Relaxed structures: amorphous SiO2/HfO2 with an oxide layer of 50% Pr and 50% Sc

Each slab has the added oxide between SiO2 below and HfO2 above. Learned potentials melted, quenched and relaxed it. DFT then relaxed only its middle, for up to 12 steps.

A slab (Hf24O108Pr4Sc4Si24), relaxed in r2SCAN:
164
Lattice="10.5 0 0 0 10.5 0 0 0 29" pbc="T T F"
O 7.79 6.24 5.286
O 4.939 6.402 5.338
O 10.41 6.859 5.276
O 6.233 4.165 5.511
O 9.533 4.225 5.616
O 0.733 9.463 5.647
O 2.525 7.428 5.661
O 2.498 0.951 5.826
Si 6.339 5.727 5.841
O 10.414 1.648 5.933
O 7.831 2.153 5.908
Si 9.263 5.832 5.869
Si 0.988 7.881 5.996
O 5.089 1.95 6.07
Si 1.001 0.464 6.274
Si 9.294 2.764 6.342
Si 6.422 2.822 6.379
Si 3.802 6.824 6.453
Si 3.625 1.691 6.738
O 2.949 3.075 7.224
O 6.349 5.993 7.448
O 4.55 7.909 7.418
O 3.467 5.588 7.486
O 9.305 6.053 7.493
O 0.857 7.606 7.599
O 1.061 4.887 7.836
O 0.977 0.293 7.88
O 7.126 8.416 7.923
O 3.947 0.714 7.971
O 9.174 3.035 7.965
O 6.599 3.22 7.965
Si 2.572 4.368 8.099
Si 0.24 6.236 8.229
Si 5.906 7.375 8.153
O 9.079 9.995 8.611
O 6.504 0.295 8.716
Si 7.905 3.385 8.943
Si 7.565 9.588 8.942
Si 0.082 10.316 9.124
Si 4.938 0.362 9.254
O 2.791 4.198 9.672
O 7.666 4.87 9.652
O 5.744 6.857 9.691
O 0.065 6.475 9.802
O 0.696 8.991 9.817
O 4.43 9.473 9.879
O 8.081 2.421 10.204
O 0.267 0.864 10.369
O 7.607 9.024 10.444
O 5.106 1.43 10.546
Si 6.546 5.682 10.522
Si 0.484 7.71 10.742
O 0.391 3.983 10.945
Si 1.97 3.838 11.045
O 2.289 2.236 11.282
O 5.542 4.77 11.357
Sc 3.465 8.61 11.36
Si 1.455 0.903 11.526
O 7.461 6.569 11.592
Si 8.025 8.06 11.634
O 1.728 7.437 11.685
O 9.665 7.908 11.772
O 2.382 10.17 11.846
Pr 9.29 2.915 11.986
Si 5.421 1.416 12.128
O 2.607 4.646 12.284
O 4.917 7.872 12.568
O 6.929 1.976 12.745
O 5.295 10.401 12.69
O 0.447 1.098 12.859
Sc 4.422 4.331 12.904
O 7.468 8.887 12.922
O 4.437 2.305 13.062
Si 5.837 8.982 13.232
O 9.37 4.903 13.437
Sc 10.249 6.669 13.513
O 6.188 4.195 14.042
Si 0.3 0.202 14.24
Si 6.744 2.678 14.246
O 0.146 9.024 14.238
O 8.722 7.129 14.583
Sc 7.875 5.306 14.749
O 9.443 0.664 14.907
O 3.451 8.433 14.9
O 5.979 8.98 14.852
O 1.143 6.625 15.034
O 1.734 0.198 15.053
O 3.375 3.94 15.102
O 6.097 1.576 15.242
O 7.995 3.081 15.249
Pr 3.693 1.642 15.543
Pr 8.258 9.239 15.456
Hf 1.701 8.61 15.564
Hf 2.22 5.223 15.943
O 6.145 6.387 15.89
Hf 4.854 7.89 16.195
O 8.52 5.29 16.693
O 3.199 6.625 16.894
Hf 7.157 2.285 17.046
O 5.059 9.55 17.29
O 5.121 1.903 17.431
O 1.23 4.386 17.43
O 8.24 0.651 17.54
O 2.127 1.609 17.517
O 7.972 8.068 17.523
O 1.838 9.061 17.523
Hf 6.867 5.959 17.728
O 6.257 4.097 18.108
O 8.901 3.065 18.238
Hf 9.781 4.941 18.211
O 5.324 7.185 18.44
O 0.135 6.858 18.509
Hf 1.927 0.119 18.879
Hf 1.856 3.023 19.093
Pr 2.313 7.128 19.101
Hf 5.492 9.018 19.086
Hf 5.05 2.681 19.224
O 8.278 6.056 19.226
Hf 9.046 8.024 19.176
Hf 8.865 1.375 19.315
O 0.467 1.487 19.467
O 6.904 1.857 19.45
O 3.38 1.522 19.616
O 3.552 4.187 19.604
O 3.533 9.289 19.68
O 0.064 9.429 19.651
O 0.352 4.261 19.795
O 7.362 9.402 19.76
O 1.922 2.888 21.344
O 5.42 2.886 21.344
O 8.921 2.887 21.345
O 1.919 8.137 21.346
O 5.421 8.137 21.348
O 8.921 8.137 21.348
O 1.922 0.162 21.54
O 5.424 0.162 21.54
O 8.921 0.161 21.545
O 1.924 5.412 21.537
O 5.421 5.412 21.541
O 8.922 5.41 21.544
Hf 0.173 4.298 21.828
Hf 3.672 4.298 21.829
Hf 7.17 4.299 21.829
Hf 0.172 9.548 21.832
Hf 3.672 9.549 21.829
Hf 7.171 9.548 21.834
Hf 1.923 1.635 22.927
Hf 5.422 1.633 22.928
Hf 8.922 1.633 22.929
Hf 1.923 6.882 22.927
Hf 5.421 6.883 22.93
Hf 8.923 6.883 22.93
O 0.172 2.924 23.298
O 3.671 2.926 23.3
O 7.168 2.925 23.3
O 0.172 8.173 23.302
O 3.668 8.176 23.299
O 7.171 8.175 23.305
O 0.172 0.485 23.355
O 3.673 0.486 23.354
O 7.171 0.486 23.359
O 0.175 5.733 23.353
O 3.672 5.735 23.356
O 7.17 5.736 23.354

A slab (Hf24O108Pr4Sc4Si24), relaxed in r2SCAN:
164
Lattice="10.5 0 0 0 10.5 0 0 0 29" pbc="T T F"
O 7.074 5.351 5.186
O 8.519 3.264 5.257
O 4.987 6.878 5.346
O 9.658 9.838 5.378
O 0.181 1.954 5.526
O 0.359 4.674 5.538
O 10.15 7.222 5.549
O 5.812 2.971 5.624
O 2.232 6.563 5.616
O 7.643 7.976 5.627
O 3.707 4.437 5.661
Si 6.57 6.749 5.837
Si 9.993 3.36 5.949
Si 7.146 3.866 5.855
Si 3.713 6.039 6.009
Si 0.732 6.16 6.117
Si 9.18 8.419 6.053
Si 0.029 0.477 6.177
O 3.584 1.677 6.269
Si 4.358 3.107 6.358
O 1.559 10.446 6.386
Si 2.772 0.63 7.228
O 6.54 6.491 7.425
O 7.267 3.893 7.479
O 9.779 0.637 7.622
O 9.819 3.483 7.56
O 3.912 6.239 7.613
O 0.684 6.24 7.748
O 9.44 8.628 7.672
O 3.672 9.899 7.829
O 4.418 3.445 7.928
Si 8.556 4.02 8.434
Si 5.299 6.483 8.437
O 2.139 1.494 8.456
Si 9.726 9.904 8.698
O 8.817 5.601 8.757
Si 10.368 6.009 9.13
O 5.26 7.976 9.108
Si 4.264 9.323 9.253
O 0.74 9.869 9.294
Si 4.73 3.719 9.493
O 5.218 5.325 9.575
O 8.695 3.236 9.84
O 8.623 9.942 9.82
Si 2.169 2.036 9.966
O 0.302 4.808 10.15
O 0.052 7.316 10.062
O 2.977 8.766 10.101
O 5.197 10.271 10.122
O 5.828 2.877 10.229
O 3.266 3.216 10.208
O 0.671 2.334 10.462
Si 1.773 9.766 10.51
Si 10.06 3.464 10.704
O 2.512 0.694 10.865
Pr 7.045 8.78 10.856
Si 0.201 7.646 11.643
O 0.909 9.165 11.762
Pr 5.27 1.554 11.975
O 9.148 7.863 12.123
O 9.633 3.434 12.263
O 6.707 10.238 12.377
O 1.019 6.737 12.626
O 7.295 2.241 13.106
O 6.991 7.16 13.29
Si 8.799 2.67 13.43
O 4.633 3.804 13.729
Si 8.478 7.647 13.653
O 2.668 0.202 13.759
O 9.429 1.258 14.019
Sc 7.295 0.294 14.16
O 2.103 4.45 14.222
Pr 0.545 9.99 14.243
O 8.595 9.107 14.342
O 5.249 0.713 14.362
O 9.437 6.591 14.442
Sc 1.188 6.155 14.543
Pr 5.54 5.841 14.642
O 8.911 3.522 14.817
Si 3.411 3.702 14.802
Si 3.725 0.701 14.857
O 1.68 8.157 15.336
O 3.229 2.173 15.365
O 4.223 7.536 15.395
Sc 9.047 5.208 15.874
O 3.907 4.635 16.09
Si 3.116 8.452 16.06
O 3.601 10.096 16.125
O 7.605 0.729 16.198
Sc 9.252 1.894 16.199
O 0.468 5.351 16.258
O 7.126 5.458 16.258
O 0.141 0.372 16.365
O 9.149 3.716 17.623
O 2.97 8.45 17.704
O 2.019 3.563 17.947
O 5.431 1.137 18.049
O 5.656 3.788 18.032
Hf 7.243 0.114 18.081
Hf 3.8 4.806 18.092
O 9.1 6.219 18.062
O 5.394 6.291 18.128
O 9.075 1.255 18.167
Hf 0.485 4.953 18.232
O 2.174 6.097 18.163
O 2.082 0.681 18.327
Hf 7.126 5.182 18.258
Hf 0.15 10.424 18.333
O 5.857 9.144 18.397
Hf 3.931 10.263 18.424
O 8.71 9.227 18.555
O 0.548 8.684 19.245
Hf 9.25 7.55 19.525
Hf 2.214 7.553 19.534
Hf 2.078 2.346 19.566
Hf 5.566 2.491 19.584
Hf 9.057 2.632 19.635
Hf 5.398 7.61 19.619
O 3.789 3.55 19.736
O 0.308 3.589 19.803
O 7.401 3.765 19.806
O 7.31 6.672 19.931
O 7.282 1.111 19.969
O 0.376 6.303 20.023
O 3.771 8.892 19.954
O 0.255 1.062 20.06
O 3.885 1.083 20.074
O 3.838 6.296 20.093
O 2.079 2.26 21.708
O 5.585 2.256 21.708
O 9.082 2.259 21.711
O 2.079 7.51 21.71
O 5.584 7.507 21.705
O 9.085 7.508 21.705
O 2.083 4.981 21.904
O 5.583 4.979 21.898
O 9.084 4.979 21.907
O 2.082 10.232 21.907
O 5.584 10.228 21.901
O 9.082 10.231 21.902
Hf 0.331 0.846 22.194
Hf 3.833 0.844 22.19
Hf 7.333 0.846 22.192
Hf 0.333 6.096 22.193
Hf 3.833 6.095 22.189
Hf 7.333 6.094 22.188
Hf 2.083 3.508 23.294
Hf 5.582 3.509 23.291
Hf 9.082 3.508 23.297
Hf 2.082 8.758 23.295
Hf 5.583 8.757 23.291
Hf 9.082 8.757 23.291
O 0.332 2.214 23.668
O 3.832 2.212 23.663
O 7.333 2.213 23.667
O 0.333 4.656 23.721
O 3.834 4.654 23.716
O 7.329 4.656 23.718
O 0.33 7.463 23.668
O 3.834 7.461 23.663
O 7.334 7.463 23.661
O 0.33 9.906 23.719
O 3.833 9.903 23.717
O 7.331 9.905 23.718

A slab (Hf24O108Pr4Sc4Si24), relaxed in r2SCAN:
164
Lattice="10.5 0 0 0 10.5 0 0 0 29" pbc="T T F"
O 1.726 0.815 5.22
O 8.563 4.352 5.274
O 9.904 9.843 5.341
O 4.494 1.259 5.419
O 8.873 7.211 5.353
O 7.326 1.817 5.544
O 9.898 2.016 5.578
O 2.766 3.223 5.601
O 5.592 3.574 5.825
Si 0.227 0.651 5.882
Si 2.967 1.622 5.912
Si 8.208 5.837 5.93
O 6.58 5.995 5.882
Si 8.563 2.838 5.959
Si 5.797 2.002 6.087
O 1.761 5.754 6.106
Si 9.53 8.482 6.169
Si 2.728 4.519 6.555
Si 5.654 4.928 6.691
O 0.451 7.987 6.723
O 4.114 5.325 6.816
Si 1.43 6.865 7.257
O 8.553 8.902 7.382
O 0.432 0.506 7.498
O 2.876 1.287 7.507
O 8.64 5.703 7.5
O 8.455 3.114 7.573
O 5.712 1.647 7.658
O 2.737 7.598 7.887
O 2.188 3.916 7.97
O 6.353 4.644 8.137
Si 7.969 4.474 8.347
Si 1.719 0.686 8.481
O 0.811 6.047 8.509
O 6.681 10.021 8.8
Si 8.082 9.222 8.88
Si 6.015 0.964 9.054
O 2.181 9.808 9.088
Si 1.58 4.79 9.203
Si 2.639 8.299 9.407
O 1.555 1.688 9.736
O 7.722 7.892 9.8
O 9.16 9.979 9.78
O 4.634 0.902 9.868
O 8.085 4.547 9.931
O 7.003 1.848 10.023
O 0.414 4.043 10.008
O 4.117 8.338 10.126
O 2.827 4.91 10.255
O 9.62 1.879 10.398
O 1.609 7.717 10.478
O 5.344 4.229 10.639
Si 0.552 2.57 10.659
Si 9.421 0.418 11.044
Si 6.855 4.598 10.98
Si 3.845 4.191 11.288
Si 4.33 1.192 11.431
Si 7.407 7.658 11.395
O 3.501 2.594 11.547
Si 7.112 1.896 11.65
O 6.937 6.056 11.647
Si 4.447 8.729 11.674
O 6.095 8.567 11.812
O 0.061 10.321 11.977
O 3.838 10.254 11.991
O 7.414 3.477 12.092
O 8.224 0.816 12.154
O 0.795 2.637 12.23
O 5.705 1.473 12.26
O 8.727 7.692 12.319
Pr 0.751 8.052 12.534
O 3.753 4.94 12.711
O 3.679 7.828 12.775
O 0.393 5.899 13.261
Pr 8.769 5.302 13.457
Pr 1.708 4.098 13.929
Pr 10.417 1.034 14.003
Sc 4.307 6.439 14.045
O 6.256 6.405 14.441
O 2.098 1.664 14.5
O 9.924 3.345 14.462
O 0.334 9.313 14.727
O 4.677 2.507 14.838
Si 3.522 1.425 15.242
O 3.463 5.068 15.404
O 3.908 10.374 15.409
O 2.922 7.491 15.674
O 8.579 5.305 15.791
O 0.974 4.831 16.171
Hf 7.13 6.597 16.223
O 8.677 1.894 16.411
Hf 4.632 3.779 16.445
Hf 9.782 3.71 16.467
O 8.449 8.351 16.454
Sc 10.44 8.757 16.5
Hf 3.926 8.862 16.733
O 3.262 2.112 16.752
O 5.793 8.26 16.852
O 5.645 5.532 17.044
Hf 2.409 5.973 17.018
O 0.698 7.143 17.63
O 0.651 10.323 17.742
O 0.67 2.737 17.767
O 5.865 2.985 17.815
O 6.533 0.206 18.025
Hf 7.617 1.984 18.064
O 3.539 4.407 18.136
Hf 7.359 8.907 18.126
Hf 2.112 1.318 18.216
O 3.624 7.235 18.205
O 3.438 10.113 18.209
O 8.74 3.776 18.309
O 7.358 6.84 18.365
Hf 5.422 6.656 18.949
O 9.082 8.718 19.163
O 8.926 1.296 19.407
Sc 4.965 0.123 19.526
Sc 10.241 3.232 19.515
Hf 10.401 7.037 19.475
O 3.562 1.762 19.553
Hf 4.805 3.322 19.554
Hf 10.243 10.34 19.585
O 5.939 8.625 19.726
O 0.575 5.175 19.885
O 0.984 1.478 20.002
O 6.139 1.782 20.035
O 5.835 5.045 20.012
O 0.954 8.581 20.056
O 10.143 3.365 21.645
O 10.141 6.867 21.646
O 10.141 10.365 21.646
O 4.893 3.365 21.651
O 4.891 6.868 21.651
O 4.89 10.366 21.652
O 2.172 3.366 21.845
O 7.42 3.367 21.848
O 2.17 6.866 21.845
O 7.418 6.869 21.849
O 2.169 10.367 21.846
O 7.418 10.367 21.849
Hf 1.058 1.617 22.129
Hf 6.307 1.617 22.137
Hf 1.059 5.115 22.13
Hf 6.308 5.117 22.135
Hf 1.057 8.616 22.13
Hf 6.305 8.618 22.138
Hf 3.644 3.365 23.235
Hf 8.896 3.366 23.233
Hf 3.641 6.865 23.235
Hf 8.894 6.867 23.233
Hf 3.641 10.366 23.236
Hf 8.894 10.366 23.233
O 4.938 1.616 23.608
O 10.189 1.617 23.601
O 4.938 5.116 23.605
O 10.19 5.114 23.601
O 4.937 8.616 23.61
O 10.189 8.617 23.604
O 2.496 1.617 23.658
O 7.749 1.617 23.662
O 2.498 5.116 23.659
O 7.75 5.119 23.661
O 2.496 8.616 23.657
O 7.749 8.618 23.662

A slab (Hf24O108Pr4Sc4Si24), relaxed in r2SCAN:
164
Lattice="10.5 0 0 0 10.5 0 0 0 29" pbc="T T F"
O 9.453 1.031 5.361
O 2.692 1.472 5.374
O 0.976 9.902 5.353
O 3.424 9.337 5.546
O 3.265 4.152 5.596
O 4.354 6.725 5.619
O 9.105 8.671 5.56
O 8.498 3.562 5.743
Si 9.963 10.041 5.873
O 0.69 3.065 5.992
O 5.934 4.643 6.031
Si 2.359 10.477 5.968
Si 2.338 2.895 6.124
O 8.193 6.123 6.087
Si 9.647 2.476 6.156
Si 4.397 5.188 6.234
Si 4.208 8.184 6.366
Si 7.524 4.675 6.471
O 5.645 8.907 6.645
Si 8.807 7.499 6.693
O 9.979 10.101 7.495
O 2.252 0.192 7.6
O 10.143 7.243 7.556
O 9.347 2.107 7.719
O 2.799 2.696 7.68
O 3.351 7.867 7.719
O 7.481 0.161 7.847
O 3.961 5.355 7.803
O 7.769 8.031 7.8
Si 6.704 9.219 7.83
O 7.533 4.379 8.058
Si 9.003 0.622 8.276
Si 2.952 1.328 8.545
Si 3.072 6.487 8.555
O 1.5 6.109 8.688
O 4.458 0.77 8.809
Si 0.492 7.362 8.897
O 5.92 9.146 9.254
O 1.452 8.561 9.468
Si 7.26 4.694 9.623
O 9.155 0.254 9.842
O 2.114 1.534 9.882
O 6.322 5.994 10.039
O 9.877 7.276 10.026
Si 4.995 10.26 9.96
O 3.471 6.945 10.059
O 8.703 4.981 10.329
O 6.536 3.47 10.428
Si 2.667 8.286 10.54
O 3.724 9.531 10.669
O 5.778 0.531 11.122
Si 9.189 6.336 11.071
Si 1.462 1.925 11.31
Si 9.515 10.479 11.434
O 0.912 3.397 11.495
Si 6.384 6.52 11.603
O 0.289 0.898 11.689
O 7.917 7.109 11.784
Si 6.111 3.666 12
O 2.148 8.167 12.043
O 9.894 9.06 12.096
O 8.199 0.487 12.24
O 4.566 3.989 12.261
O 5.298 7.416 12.279
O 2.659 1.543 12.389
O 10.122 6.066 12.372
Si 6.649 0.789 12.468
O 6.77 5.1 12.502
O 6.575 2.386 12.838
O 2.409 5.214 12.927
Sc 0.628 4.337 13.218
Sc 0.499 7.878 13.206
Pr 3.968 8.947 13.44
Si 3.69 4.522 13.529
O 6 10.458 13.684
Sc 8.401 5.931 13.833
Si 2.405 1.791 13.971
O 0.934 2.389 14.271
O 9.217 4.248 14.252
O 3.377 3.075 14.403
O 2.857 0.416 14.691
O 1.885 8.041 14.691
O 4.296 5.305 14.838
O 9.819 7.082 14.899
O 7.217 6.844 15.135
O 1.236 5.086 15.241
O 4.614 8.901 15.734
Pr 6.693 0.023 15.969
O 9.02 0.589 16.122
Pr 9.987 2.967 16.056
Sc 2.683 4.22 16.162
Hf 1.105 6.994 16.213
Pr 5.226 6.671 16.484
Hf 3.188 10.153 16.589
Hf 8.542 7.031 16.694
O 4.689 1.015 16.81
O 10.138 8.361 17.112
O 1.416 0.538 17.168
O 1.521 3.063 17.16
O 10.057 5.604 17.208
O 7.193 5.574 17.312
O 2.281 8.411 17.341
O 7.144 8.536 17.293
O 2.496 5.818 17.398
Hf 10.071 10.329 17.602
O 6.936 1.697 17.79
O 9.931 1.878 18.382
O 4.821 5.126 18.422
O 3.602 10.29 18.735
Hf 5.019 1.462 18.76
Hf 1.556 1.968 18.876
O 3.448 2.674 18.978
O 8.657 6.95 19.069
O 8.688 10.264 19.121
O 8.575 3.987 19.224
Hf 6.741 5.149 19.171
Hf 10.043 5.428 19.171
Hf 8.116 1.921 19.322
Hf 3.041 5.448 19.311
Hf 7.415 8.684 19.313
Hf 2.39 8.789 19.305
O 3.59 7.238 19.616
O 0.93 3.814 19.708
O 0.983 6.819 19.707
O 0.996 10.424 19.669
O 6.147 10.464 19.74
O 6.173 3.181 19.755
O 6.209 7.053 19.783
O 2.195 1.742 21.381
O 7.446 1.741 21.383
O 2.195 5.236 21.379
O 7.444 5.238 21.384
O 2.193 8.741 21.376
O 7.443 8.739 21.381
O 4.917 1.737 21.57
O 10.167 1.744 21.577
O 4.917 5.234 21.576
O 10.165 5.24 21.575
O 4.915 8.735 21.573
O 10.166 8.741 21.577
Hf 0.785 3.492 21.865
Hf 6.035 3.486 21.864
Hf 0.78 6.99 21.86
Hf 6.031 6.986 21.864
Hf 0.781 10.492 21.863
Hf 6.032 10.487 21.863
Hf 3.449 1.735 22.964
Hf 8.698 1.741 22.968
Hf 3.446 5.233 22.965
Hf 8.697 5.238 22.968
Hf 3.444 8.735 22.962
Hf 8.694 8.739 22.967
O 2.154 3.49 23.34
O 7.403 3.489 23.34
O 2.15 6.991 23.332
O 7.399 6.992 23.339
O 2.151 10.487 23.336
O 7.401 10.489 23.339
O 4.596 3.482 23.389
O 9.846 3.492 23.393
O 4.591 6.984 23.388
O 9.842 6.988 23.389
O 4.593 10.486 23.386
O 9.843 10.491 23.388

A slab (Hf24O108Pr4Sc4Si24), relaxed in r2SCAN:
164
Lattice="10.5 0 0 0 10.5 0 0 0 29" pbc="T T F"
O 9.097 1.572 5.143
O 8.231 4.339 5.232
O 7.171 6.848 5.234
O 8.261 9.441 5.289
O 0.413 10.182 5.533
Si 9.341 0.075 5.795
Si 8.939 3.014 5.935
O 5.529 4.785 5.904
Si 7.1 5.345 5.914
Si 7.196 8.347 5.921
O 5.653 8.899 5.939
O 3.192 10.084 5.884
O 5.599 0.946 6.118
O 10.487 3.394 6.446
O 2.897 3.779 6.357
Si 4.717 10.113 6.504
Si 1.708 10.411 6.516
O 1.726 1.472 6.955
O 7.702 2.66 6.959
Si 1.526 3.075 7.02
Si 4.393 4.19 6.962
Si 6.295 1.896 7.256
O 9.164 0.213 7.412
O 7.541 5.536 7.473
O 7.702 8.119 7.451
O 5.116 2.912 7.658
O 1.435 9.415 7.773
O 4.487 10.1 8.113
O 4.138 5.215 8.195
O 6.744 0.899 8.447
Si 7.386 6.855 8.417
O 3.059 7.492 8.488
O 1.603 3.578 8.553
Si 8.28 0.438 8.733
O 5.848 6.997 8.916
Si 1.914 8.54 8.969
Si 4.28 6.563 9.057
O 0.483 8.053 9.548
O 9.004 1.568 9.607
O 8.505 6.951 9.574
O 8.571 9.562 9.594
Si 4.141 10.147 9.71
O 9.814 3.986 9.94
Si 0.951 4.19 9.971
Si 9.41 8.235 10.018
O 2.635 9.524 10.041
O 4.277 1.178 10.107
O 1.417 5.679 10.238
Si 8.761 2.898 10.5
O 7.188 3.231 10.484
O 5.098 9.132 10.546
O 4.113 6.642 10.686
Sc 5.584 2.236 11.014
O 1.364 3.429 11.412
Si 4.761 7.91 11.591
O 9.729 8.154 11.601
Pr 1.639 7.115 12.018
O 9.125 2.492 12.061
O 6.188 7.474 12.229
O 4.355 3.03 12.432
O 5.335 0.711 12.552
O 8.251 10.418 12.563
O 3.601 8.195 12.653
O 2.545 0.986 12.85
Si 1.316 4.186 12.862
Si 8.886 1.296 13.098
Si 4.054 1.551 13.072
O 0.099 5.237 13.119
O 2.595 5.15 13.208
Hf 9.303 8.839 13.416
O 10.406 0.76 13.588
Si 6.566 7.007 13.764
O 8.25 7.104 13.822
Si 1.389 1.375 13.947
O 1.325 3.004 14.02
O 6.068 5.515 14.065
O 0.562 8.199 14.116
O 7.908 1.776 14.331
Pr 4.333 4.296 14.508
Pr 6.156 10.316 14.62
O 4.349 1.803 14.667
Sc 9.623 5.841 14.781
O 5.964 8.098 14.764
O 8.396 9.571 15.045
O 1.918 0.802 15.344
O 8.507 4.405 15.361
Pr 1.859 9.023 16.028
Hf 8.18 2.667 16.126
O 0.536 5.083 16.247
O 4.249 9.922 16.26
O 10.109 2.405 16.389
Sc 3.536 1.435 16.567
O 9.844 7.425 16.657
O 4.828 3.218 16.818
Si 0.573 3.574 16.888
Hf 8.807 9.222 16.914
O 7.579 0.66 17.084
O 0.12 10.07 17.066
O 2.098 3.179 17.235
O 7.184 8.164 17.507
O 7.388 3.647 17.773
O 1.991 7.255 17.762
Sc 5.224 9.028 17.842
O 2.332 0.48 17.98
Hf 0.178 6.209 18.003
O 0.019 4.045 18.411
O 5.258 0.46 18.569
O 5.136 7.084 18.563
Hf 5.342 3.692 18.666
Hf 0.221 0.327 18.944
O 3.779 5 19.03
O 8.906 6.01 19.018
O 8.947 9.762 18.962
Hf 7.34 0.538 19.159
Hf 7.109 7.17 19.231
O 9.069 1.876 19.285
Hf 2.189 3.721 19.308
Hf 3.2 7.016 19.338
O 3.733 8.96 19.311
O 3.849 2.483 19.391
Hf 8.437 3.81 19.436
Hf 3.43 0.422 19.569
O 6.58 2.389 19.84
O 6.547 5.229 19.779
O 1.397 5.685 19.774
O 6.539 9.094 19.844
O 1.28 1.965 19.87
O 1.101 9.363 19.874
O 2.501 0.348 21.449
O 2.503 3.852 21.45
O 7.753 0.355 21.455
O 7.753 3.846 21.455
O 2.502 7.35 21.454
O 7.752 7.35 21.454
O 10.474 0.349 21.644
O 5.225 0.351 21.645
O 5.225 3.849 21.648
O 10.475 3.851 21.646
O 5.226 7.349 21.649
O 10.474 7.351 21.648
Hf 1.089 2.1 21.93
Hf 6.343 2.1 21.941
Hf 1.091 5.601 21.936
Hf 6.339 5.599 21.938
Hf 1.09 9.1 21.934
Hf 6.34 9.101 21.936
Hf 3.753 0.348 23.034
Hf 9.006 0.35 23.039
Hf 3.753 3.848 23.037
Hf 9.005 3.849 23.039
Hf 3.754 7.348 23.038
Hf 9.005 7.349 23.038
O 2.459 2.101 23.404
O 7.71 2.103 23.418
O 2.459 5.6 23.411
O 7.71 5.601 23.411
O 2.459 9.104 23.409
O 7.71 9.104 23.409
O 4.901 2.097 23.463
O 10.153 2.099 23.459
O 4.901 5.598 23.462
O 10.152 5.6 23.462
O 4.9 9.099 23.46
O 10.152 9.1 23.462

A slab (Hf24O108Pr4Sc4Si24), relaxed in r2SCAN:
164
Lattice="10.5 0 0 0 10.5 0 0 0 29" pbc="T T F"
O 8.393 4.509 5.136
O 8.244 7.063 5.126
O 7.973 9.884 5.211
O 0.347 5.81 5.347
O 7.394 2.097 5.478
O 5.726 4.216 5.611
O 3.001 4.612 5.64
Si 9.213 5.822 5.662
O 9.852 1.128 5.814
Si 7.237 3.66 5.915
Si 8.248 0.815 5.987
Si 8.273 8.459 5.967
O 0.649 3.451 6.058
O 4.195 2.248 6.247
Si 1.443 4.853 6.151
Si 4.308 3.884 6.334
O 9.821 8.393 6.404
Si 0.405 1.994 6.694
O 1.873 1.411 6.945
O 1.326 9.439 7.214
Si 3.43 1.327 7.335
O 9.158 5.789 7.289
O 7.431 8.527 7.383
O 3.8 10.243 7.439
O 7.784 0.582 7.54
O 7.485 3.846 7.527
O 1.698 5.361 7.681
Si 0.031 8.687 7.807
O 4.382 4.26 7.938
O 3.086 7.684 8.002
O 10.147 2.132 8.09
Si 2.68 9.255 8.062
Si 8.338 4.94 8.385
Si 7.905 9.722 8.421
Si 1.965 6.646 8.62
O 0.535 7.417 8.677
O 3.798 1.893 8.807
O 9.495 9.501 8.751
O 6.947 5.529 9.08
Si 5.431 4.711 9.203
O 9.396 4.263 9.403
O 2.611 9.986 9.546
Si 9.864 2.7 9.591
Si 3.618 0.734 9.941
O 4.508 5.872 9.911
O 7.29 9.705 9.872
O 2.013 6.327 10.221
O 5.571 3.539 10.274
O 5.032 0.185 10.402
O 0.721 2.526 10.448
O 8.704 1.981 10.495
O 5.455 8.101 10.681
Si 6.047 9.555 10.854
O 3.107 1.593 11.181
Si 4.857 6.725 11.237
Si 1.613 1.983 11.689
Si 1.955 7.023 11.697
O 1.477 8.568 11.707
Si 8.295 2.301 12.05
O 5.816 5.899 12.199
O 3.541 7.053 12.156
O 1.049 0.632 12.34
O 6.688 1.881 12.335
Pr 4.709 3.447 12.344
O 8.541 3.849 12.431
O 6.468 9.769 12.408
O 2.056 3.25 12.565
O 1.187 6.195 12.843
Si 1.155 9.607 12.944
O 9.004 1.461 13.214
Pr 7.842 5.782 13.237
Si 6.126 0.62 13.279
O 4.583 0.996 13.459
O 10.224 9.181 13.531
Sc 1.559 4.551 13.921
O 6.311 4.112 14.1
O 2.342 9.546 14.076
O 3.454 4.97 14.388
Sc 9.032 10.371 14.479
O 6.93 0.424 14.673
O 1.952 1.876 15.109
O 0.067 4.039 15.101
Pr 3.13 7.336 15.118
Hf 3.435 0.59 15.223
Pr 8.101 2.99 15.223
O 8.511 5.618 15.389
Sc 4.976 4.267 15.543
O 4.664 9.203 15.459
O 4.591 2.272 15.709
O 9.655 1.135 15.891
O 8.425 9.323 16.159
O 5.182 6.094 16.329
O 1.187 6.493 16.284
Hf 0.639 2.538 16.426
Hf 6.415 9.373 16.395
Hf 9.903 5.468 16.783
O 0.881 9.181 16.836
O 6.579 3.345 17.079
O 9.287 3.485 17.178
O 3.448 0.609 17.297
O 6.09 0.403 17.58
O 3.338 7.044 17.641
Hf 9.825 10.233 17.574
Hf 4.861 2.188 17.729
O 1.204 4.027 17.717
O 3.971 4.271 17.677
O 0.847 1.121 17.78
Si 4.462 5.819 17.769
O 6.398 8.005 17.815
O 9.856 7.232 17.983
Hf 1.348 7.719 18.061
O 8.275 5.385 18.392
O 8.586 1.439 18.541
Hf 7.928 3.403 18.731
Hf 8.016 7.317 18.925
Hf 2.25 0.576 19.036
O 8.417 9.396 18.988
O 2.767 9.091 19.073
O 3.428 2.291 19.15
Sc 4.438 8.093 19.246
Hf 7.085 0.358 19.338
O 5.005 6.082 19.271
O 6.168 2.321 19.421
O 0.416 9.75 19.373
Hf 2.15 3.918 19.452
O 1.405 6.062 19.674
O 1.139 2.273 19.992
O 5.728 9.355 19.997
O 7.13 6.759 20.627
O 8.87 3.576 20.844
O 9.45 7.641 20.753
O 3.799 4.113 21.128
O 6.43 0.732 21.237
O 6.327 4.179 21.247
Hf 10.224 9.643 21.202
O 3.817 0.734 21.288
O 9.137 0.836 21.266
O 3.867 7.583 21.252
O 1.045 4.206 21.471
Hf 0.376 6.202 21.454
Hf 5.307 2.46 21.624
Hf 10.475 2.404 21.731
Hf 5.413 5.993 21.654
O 1.117 0.547 21.795
O 1.139 8.151 22.001
Hf 5.214 9.673 21.966
Hf 7.988 7.415 22.325
O 6.012 7.941 22.455
Hf 7.899 4.107 22.649
O 9.292 5.839 22.661
Hf 7.767 0.793 22.802
Hf 2.593 4.209 22.773
O 8.727 9.314 22.764
Hf 2.692 0.929 22.934
Hf 2.833 7.556 22.91
O 6.661 2.546 23.132
O 3.94 2.53 23.164
O 4.018 5.821 23.173
O 6.862 5.781 23.151
O 1.563 5.964 23.215
O 1.462 2.539 23.336
O 9.136 2.463 23.283
O 3.394 9.511 23.359
O 6.151 10.35 23.541
